Relaxed structures from a DFT study of AlCl3 adsorbed on Al/Ni-terminated NiAl(110)

They can include metastable forms and reference structures, such as a clean host or a free molecule. Learned potentials proposed many of the starting structures, and made any amorphous part.

A slab (Al33Cl3Ni32), relaxed in rev-vdW-DF2 with the first 32 atoms held:
68
Lattice="9.9787 0 0 -3.3262 9.408 0 0 0 22.5" pbc="T T F"
Ni 0 0 6
Al 2.495 0 6
Ni 4.989 0 6
Al 7.484 0 6
Al -0.832 2.352 6
Ni 1.663 2.352 6
Al 4.158 2.352 6
Ni 6.652 2.352 6
Ni -1.663 4.704 6
Al 0.832 4.704 6
Ni 3.326 4.704 6
Al 5.821 4.704 6
Al -2.495 7.056 6
Ni 0 7.056 6
Al 2.495 7.056 6
Ni 4.989 7.056 6
Al 0.832 1.176 8.037
Ni 3.326 1.176 8.037
Al 5.821 1.176 8.037
Ni 8.316 1.176 8.037
Ni 0 3.528 8.037
Al 2.495 3.528 8.037
Ni 4.989 3.528 8.037
Al 7.484 3.528 8.037
Al -0.832 5.88 8.037
Ni 1.663 5.88 8.037
Al 4.158 5.88 8.037
Ni 6.653 5.88 8.037
Ni -1.663 8.232 8.037
Al 0.832 8.232 8.037
Ni 3.326 8.232 8.037
Al 5.821 8.232 8.037
Al 7.482 0.004 10.042
Ni 9.975 0.003 10.024
Ni 1.661 2.346 10.029
Al 4.146 2.335 10.034
Al 0.835 4.704 10.042
Al -2.489 7.064 10.043
Ni 0.004 7.053 10.024
Ni 1.658 9.404 10.029
Ni 6.648 2.376 10.06
Al 9.145 2.352 10.055
Ni 3.35 4.708 10.06
Al 5.83 4.717 10.051
Ni 8.312 4.694 10.062
Ni 4.982 7.049 10.062
Al 2.495 7.054 10.055
Al -0.836 9.402 10.052
Ni 6.671 5.907 11.947
Ni 3.309 1.152 11.969
Ni 8.309 1.177 11.96
Ni 0.003 3.533 11.963
Ni 4.984 3.521 11.952
Ni 1.666 5.874 11.96
Ni -1.663 8.232 11.977
Ni 3.33 8.237 11.963
Al 5.818 1.171 12.134
Al 2.491 3.523 12.134
Al 0.822 1.177 12.17
Al -0.817 5.892 12.157
Al 0.836 8.223 12.17
Al 5.827 8.25 12.156
Al 7.489 3.525 12.321
Al 4.154 5.884 12.321
Al 5.101 3.687 14.275
Cl 7.308 3.688 14.795
Cl 4.372 5.77 14.793
Cl 4.135 2.327 15.6

A slab (Al33Cl3Ni32), relaxed in rev-vdW-DF2 with the first 32 atoms held:
68
Lattice="9.9787 0 0 -3.3262 9.408 0 0 0 22.5" pbc="T T F"
Ni 0 0 6
Al 2.495 0 6
Ni 4.989 0 6
Al 7.484 0 6
Al -0.832 2.352 6
Ni 1.663 2.352 6
Al 4.158 2.352 6
Ni 6.652 2.352 6
Ni -1.663 4.704 6
Al 0.832 4.704 6
Ni 3.326 4.704 6
Al 5.821 4.704 6
Al -2.495 7.056 6
Ni 0 7.056 6
Al 2.495 7.056 6
Ni 4.989 7.056 6
Al 0.832 1.176 8.037
Ni 3.326 1.176 8.037
Al 5.821 1.176 8.037
Ni 8.316 1.176 8.037
Ni 0 3.528 8.037
Al 2.495 3.528 8.037
Ni 4.989 3.528 8.037
Al 7.484 3.528 8.037
Al -0.832 5.88 8.037
Ni 1.663 5.88 8.037
Al 4.158 5.88 8.037
Ni 6.653 5.88 8.037
Ni -1.663 8.232 8.037
Al 0.832 8.232 8.037
Ni 3.326 8.232 8.037
Al 5.821 8.232 8.037
Al 4.163 2.352 10.042
Al 0.838 4.712 10.043
Ni 3.331 4.701 10.024
Al -2.496 7.058 10.042
Ni -0.003 7.058 10.024
Ni 4.985 7.051 10.029
Ni 1.662 9.402 10.028
Al 4.147 9.391 10.034
Ni -0.004 0.022 10.059
Al 2.494 -0.001 10.055
Ni 1.66 2.342 10.062
Al -0.822 2.364 10.051
Ni 6.678 2.355 10.06
Al 5.822 4.702 10.055
Ni 8.308 4.696 10.061
Al 2.491 7.05 10.052
Ni 0.02 3.554 11.947
Ni 3.332 1.181 11.961
Ni 8.312 1.166 11.952
Ni 4.994 3.522 11.96
Ni 1.664 5.879 11.977
Ni 6.657 5.883 11.963
Ni -1.668 8.23 11.959
Ni 3.311 8.208 11.97
Al 5.819 1.17 12.134
Al 5.819 8.225 12.134
Al 2.511 3.54 12.156
Al -0.824 5.896 12.157
Al 4.163 5.87 12.17
Al 0.823 8.232 12.169
Al 0.839 1.172 12.318
Al 7.482 3.53 12.323
Al 8.437 1.323 14.275
Cl 0.669 1.337 14.786
Cl 7.697 3.401 14.796
Cl 4.167 9.359 15.602

A slab (Al33Cl3Ni32), relaxed in rev-vdW-DF2 with the first 32 atoms held:
68
Lattice="9.9787 0 0 -3.3262 9.408 0 0 0 22.5" pbc="T T F"
Ni 0 0 6
Al 2.495 0 6
Ni 4.989 0 6
Al 7.484 0 6
Al -0.832 2.352 6
Ni 1.663 2.352 6
Al 4.158 2.352 6
Ni 6.652 2.352 6
Ni -1.663 4.704 6
Al 0.832 4.704 6
Ni 3.326 4.704 6
Al 5.821 4.704 6
Al -2.495 7.056 6
Ni 0 7.056 6
Al 2.495 7.056 6
Ni 4.989 7.056 6
Al 0.832 1.176 8.037
Ni 3.326 1.176 8.037
Al 5.821 1.176 8.037
Ni 8.316 1.176 8.037
Ni 0 3.528 8.037
Al 2.495 3.528 8.037
Ni 4.989 3.528 8.037
Al 7.484 3.528 8.037
Al -0.832 5.88 8.037
Ni 1.663 5.88 8.037
Al 4.158 5.88 8.037
Ni 6.653 5.88 8.037
Ni -1.663 8.232 8.037
Al 0.832 8.232 8.037
Ni 3.326 8.232 8.037
Al 5.821 8.232 8.037
Ni 9.975 0.003 10.026
Ni 1.656 2.349 10.024
Al 4.148 2.337 10.046
Al 0.835 4.705 10.042
Ni 3.345 4.691 10.042
Al 5.831 4.718 10.046
Al -2.49 7.065 10.045
Ni 0.005 7.052 10.015
Al 2.495 7.052 10.042
Ni 4.99 7.064 10.024
Al -0.838 9.401 10.045
Ni 4.994 0.014 10.072
Al 7.481 0.003 10.053
Ni 6.64 2.361 10.086
Al 9.144 2.354 10.053
Ni 8.304 4.695 10.072
Ni 3.292 1.15 11.955
Ni 8.307 1.182 11.957
Ni 0.014 3.54 11.958
Ni 4.978 3.536 11.959
Ni 1.668 5.876 11.961
Ni 6.665 5.921 11.955
Ni -1.673 8.239 11.975
Ni 3.319 8.215 11.958
Al -0.815 5.901 12.148
Al 0.817 8.21 12.148
Al 0.816 1.182 12.169
Al 2.497 3.527 12.159
Al 4.16 5.878 12.159
Al 5.81 8.245 12.169
Al 5.815 1.155 12.29
Al 7.502 3.54 12.29
Al 5.204 3.376 14.272
Cl 5.419 1.159 14.74
Cl 7.366 3.913 14.74
Cl 3.895 4.302 15.665

A slab (Al33Cl3Ni32), relaxed in rev-vdW-DF2 with the first 32 atoms held:
68
Lattice="9.9787 0 0 -3.3262 9.408 0 0 0 22.5" pbc="T T F"
Ni 0 0 6
Al 2.495 0 6
Ni 4.989 0 6
Al 7.484 0 6
Al -0.832 2.352 6
Ni 1.663 2.352 6
Al 4.158 2.352 6
Ni 6.652 2.352 6
Ni -1.663 4.704 6
Al 0.832 4.704 6
Ni 3.326 4.704 6
Al 5.821 4.704 6
Al -2.495 7.056 6
Ni 0 7.056 6
Al 2.495 7.056 6
Ni 4.989 7.056 6
Al 0.832 1.176 8.037
Ni 3.326 1.176 8.037
Al 5.821 1.176 8.037
Ni 8.316 1.176 8.037
Ni 0 3.528 8.037
Al 2.495 3.528 8.037
Ni 4.989 3.528 8.037
Al 7.484 3.528 8.037
Al -0.832 5.88 8.037
Ni 1.663 5.88 8.037
Al 4.158 5.88 8.037
Ni 6.653 5.88 8.037
Ni -1.663 8.232 8.037
Al 0.832 8.232 8.037
Ni 3.326 8.232 8.037
Al 5.821 8.232 8.037
Al 2.493 0.003 10.042
Ni 4.985 0.003 10.024
Ni 6.65 2.346 10.028
Al 9.134 2.335 10.033
Al 5.824 4.704 10.042
Al 2.5 7.065 10.043
Ni 4.993 7.054 10.024
Ni 6.647 9.404 10.029
Ni 1.658 2.376 10.059
Al 4.155 2.352 10.055
Ni -1.64 4.708 10.06
Al 0.84 4.717 10.051
Ni 3.321 4.694 10.062
Ni -0.008 7.049 10.062
Al -2.494 7.054 10.055
Al 4.153 9.402 10.053
Ni -0.007 3.519 11.949
Ni 1.681 5.907 11.947
Ni 3.319 1.176 11.96
Ni 8.298 1.153 11.97
Ni 4.992 3.534 11.962
Ni 6.654 5.874 11.959
Ni -1.66 8.237 11.963
Ni 3.325 8.232 11.977
Al 0.828 1.17 12.133
Al 7.479 3.523 12.133
Al 5.811 1.177 12.17
Al 4.172 5.892 12.156
Al 0.837 8.25 12.157
Al 5.824 8.223 12.17
Al 2.498 3.525 12.32
Al -0.836 5.883 12.321
Al 0.105 3.675 14.273
Cl 2.312 3.683 14.792
Cl -0.634 5.753 14.794
Cl 9.124 2.301 15.588

A slab (Al33Cl3Ni32), relaxed in rev-vdW-DF2 with the first 32 atoms held:
68
Lattice="9.9787 0 0 -3.3262 9.408 0 0 0 22.5" pbc="T T F"
Ni 0 0 6
Al 2.495 0 6
Ni 4.989 0 6
Al 7.484 0 6
Al -0.832 2.352 6
Ni 1.663 2.352 6
Al 4.158 2.352 6
Ni 6.652 2.352 6
Ni -1.663 4.704 6
Al 0.832 4.704 6
Ni 3.326 4.704 6
Al 5.821 4.704 6
Al -2.495 7.056 6
Ni 0 7.056 6
Al 2.495 7.056 6
Ni 4.989 7.056 6
Al 0.832 1.176 8.037
Ni 3.326 1.176 8.037
Al 5.821 1.176 8.037
Ni 8.316 1.176 8.037
Ni 0 3.528 8.037
Al 2.495 3.528 8.037
Ni 4.989 3.528 8.037
Al 7.484 3.528 8.037
Al -0.832 5.88 8.037
Ni 1.663 5.88 8.037
Al 4.158 5.88 8.037
Ni 6.653 5.88 8.037
Ni -1.663 8.232 8.037
Al 0.832 8.232 8.037
Ni 3.326 8.232 8.037
Al 5.821 8.232 8.037
Al 2.506 0.017 10.034
Ni 4.991 0.006 10.028
Al -0.83 2.349 10.042
Ni 6.656 2.349 10.024
Ni 1.668 2.356 10.028
Ni 3.322 4.706 10.024
Al 5.815 4.696 10.043
Al 2.491 7.056 10.042
Al 7.486 0 10.055
Al 4.162 2.358 10.052
Ni -1.655 4.711 10.062
Al 0.831 4.706 10.055
Al 7.475 7.043 10.051
Ni -0.024 7.052 10.06
Ni 4.994 7.066 10.062
Ni 6.657 9.384 10.06
Ni 6.633 5.853 11.947
Ni 3.343 1.2 11.969
Ni 8.322 1.176 11.959
Ni -0.004 3.522 11.962
Ni 4.989 3.528 11.977
Ni 1.661 5.886 11.96
Ni -1.658 8.239 11.952
Ni 3.322 8.226 11.962
Al 0.835 1.181 12.134
Al 0.835 8.237 12.134
Al 5.83 1.175 12.17
Al 2.49 3.537 12.17
Al 7.477 3.51 12.156
Al 4.143 5.868 12.156
Al -0.827 5.876 12.32
Al 5.815 8.235 12.32
Al -1.779 8.071 14.275
Cl -1.045 5.988 14.79
Cl 5.991 8.068 14.79
Cl 2.506 0.021 15.606
